Relaxed structures from a DFT study of gaseous SnMe2I; name: iododimethyltin

They can include metastable forms and fragments. An ion may have rearranged or come apart. Learned potentials proposed many of the starting structures.

The neutral form of SnMe2I (2 C, 6 H, 1 I and 1 Sn atoms, doublet), relaxed in ωB97X-D3(BJ):
10
pbc="F F F"
Sn 0.477 -0.838 0.329
C -0.981 -0.835 -1.252
H -1.429 -1.822 -1.351
H -0.513 -0.547 -2.195
H -1.755 -0.11 -0.99
C 1.192 1.158 0.687
H 1.74 1.526 -0.182
H 1.84 1.171 1.562
H 0.324 1.795 0.869
I -0.894 -1.499 2.521

The cation of SnMe2I (2 C, 6 H, 1 I and 1 Sn atoms, charge +1, singlet), relaxed in ωB97X-D3(BJ):
10
pbc="F F F"
Sn 0.045 -0.496 0.251
C 1.856 0.464 -0.207
H 2.294 0.816 0.73
H 2.528 -0.266 -0.66
H 1.679 1.303 -0.879
C -1.915 0.154 -0.136
H -2.456 -0.657 -0.626
H -2.392 0.371 0.822
H -1.899 1.046 -0.762
I 0.259 -2.735 1.467

The anion of SnMe2I (2 C, 6 H, 1 I and 1 Sn atoms, charge -1, singlet), relaxed in ωB97X-D3(BJ):
10
pbc="F F F"
Sn 0.785 -1.108 0.272
C -0.875 -0.771 -1.151
H -1.429 -1.695 -1.341
H -0.469 -0.408 -2.103
H -1.565 -0.022 -0.751
C 1.096 1.056 0.608
H 1.579 1.494 -0.274
H 1.734 1.237 1.477
H 0.135 1.553 0.767
I -0.99 -1.336 2.496
